Relaxed structures from a DFT study of a free-standing (111) film of 5 cation layers cut from cubic P-43m ZrO2; with 2 × (O replaced by 2 F) on each face per 45 Å² cell

They can include metastable forms, forms that only their symmetry keeps from distorting, and reference structures, such as a clean host or a free molecule. Many lattices were held, and may come from another functional. Learned potentials proposed many of the starting structures, and made any amorphous part.

A film (8 F, 36 O and 20 Zr atoms), relaxed in r2SCAN+rVV10:
64
Lattice="7.2178 0 0 3.6089 6.2508 0 0 0 30.2" pbc="T T F"
F 3.644 2.003 7.012
F 7.247 2.028 7.117
F 1.844 0.521 8.203
F 5.44 0.504 8.172
O 3.607 4.206 8.6
O 7.217 4.205 8.639
Zr 3.61 1.978 8.902
Zr 7.216 1.998 9.011
Zr 5.406 4.965 9.228
Zr 9.013 4.981 9.252
O 1.832 2.727 9.665
O 5.387 2.715 9.689
O 7.223 0.106 10.002
O 3.676 0.167 10.005
O 5.491 4.927 11.209
O 8.995 4.905 11.271
O 7.242 2.242 11.509
O 3.583 2.167 11.651
Zr 3.611 6.214 12.06
Zr 7.223 6.234 12.105
Zr 1.802 3.019 12.162
Zr 5.4 3.03 12.19
O 5.472 0.838 12.671
O 1.746 0.771 12.821
O 7.15 4.286 13.028
O 3.731 4.368 12.952
O 1.935 3.007 14.185
O 5.307 2.913 14.316
O 3.684 0.222 14.368
O 7.123 0.049 14.579
Zr 1.784 1.007 15.097
Zr 5.409 1.009 15.131
Zr 7.19 4.147 15.063
Zr 3.606 4.164 15.097
O 5.504 5.155 15.616
O 7.372 2.258 15.824
O 8.889 5.012 15.881
O 3.437 2.134 16.009
O 5.549 1.045 17.167
O 3.722 4.37 17.24
O 1.597 0.856 17.377
O 7.009 4.113 17.524
Zr 3.516 2.028 18.032
Zr 8.944 5.149 18.005
Zr 7.199 2.079 18.091
Zr 5.378 5.191 18.136
O 1.888 3.146 18.543
O 3.732 0.099 18.686
O 5.16 2.95 18.927
O 10.541 6.173 18.985
O 7.329 2.221 20.19
O 5.5 5.266 20.195
O 3.246 1.907 20.532
O 8.678 4.98 20.508
Zr 5.215 3.003 20.945
Zr 10.617 6.122 20.967
Zr 7.142 6.206 21.184
Zr 8.927 3.072 21.298
O 5.444 1.06 21.555
O 3.64 4.184 21.598
F 1.329 0.815 21.995
F 6.739 3.917 22.021
F 7.151 6.244 23.078
F 8.933 3.114 23.188

A film (8 F, 36 O and 20 Zr atoms), relaxed in r2SCAN+rVV10:
64
Lattice="7.2178 0 0 3.6089 6.2508 0 0 0 30.3" pbc="T T F"
F 3.742 2.172 7.021
F 9.156 5.297 7.021
F 5.959 1.368 8.165
F 4.155 4.493 8.165
O 1.84 1.076 8.604
O 7.254 4.202 8.604
Zr 3.761 2.184 8.911
Zr 9.175 5.31 8.911
Zr 7.504 2.264 9.234
Zr 5.699 5.389 9.234
O 4.041 0.263 9.629
O 2.237 3.388 9.629
O 5.353 3.101 9.997
O 10.767 6.226 9.997
O 7.56 2.293 11.226
O 5.756 5.419 11.226
O 3.531 2.05 11.603
O 8.945 5.176 11.603
Zr 0.052 0.041 12.054
Zr 5.465 3.166 12.054
Zr 3.754 0.095 12.215
Zr 1.949 3.22 12.215
O 5.695 1.216 12.71
O 3.891 4.341 12.71
O 1.655 0.968 13.044
O 7.068 4.093 13.044
O 3.833 0.141 14.246
O 2.029 3.267 14.246
O 5.227 3.03 14.577
O 10.64 6.155 14.577
Zr 1.759 1.028 15.089
Zr 7.172 4.153 15.089
Zr 5.441 1.07 15.211
Zr 3.637 4.195 15.211
O 7.387 2.193 15.722
O 5.582 5.319 15.722
O 3.367 1.956 16.054
O 8.78 5.081 16.054
O 5.546 1.129 17.255
O 3.741 4.255 17.255
O 1.505 0.881 17.59
O 6.919 4.007 17.59
Zr 3.446 2.003 18.085
Zr 8.859 5.128 18.085
Zr 7.149 2.056 18.246
Zr 5.344 5.181 18.246
O 3.669 0.048 18.697
O 1.864 3.174 18.697
O 5.053 2.928 19.074
O 10.467 6.054 19.074
O 7.263 2.116 20.303
O 5.459 5.242 20.303
O 3.156 1.838 20.671
O 8.57 4.964 20.671
Zr 5.104 2.967 21.066
Zr 10.518 6.092 21.066
Zr 8.849 3.042 21.389
Zr 7.045 6.168 21.389
O 5.356 1.026 21.696
O 3.552 4.152 21.696
F 1.243 0.724 22.135
F 6.656 3.85 22.135
F 8.873 3.046 23.279
F 7.069 6.171 23.279
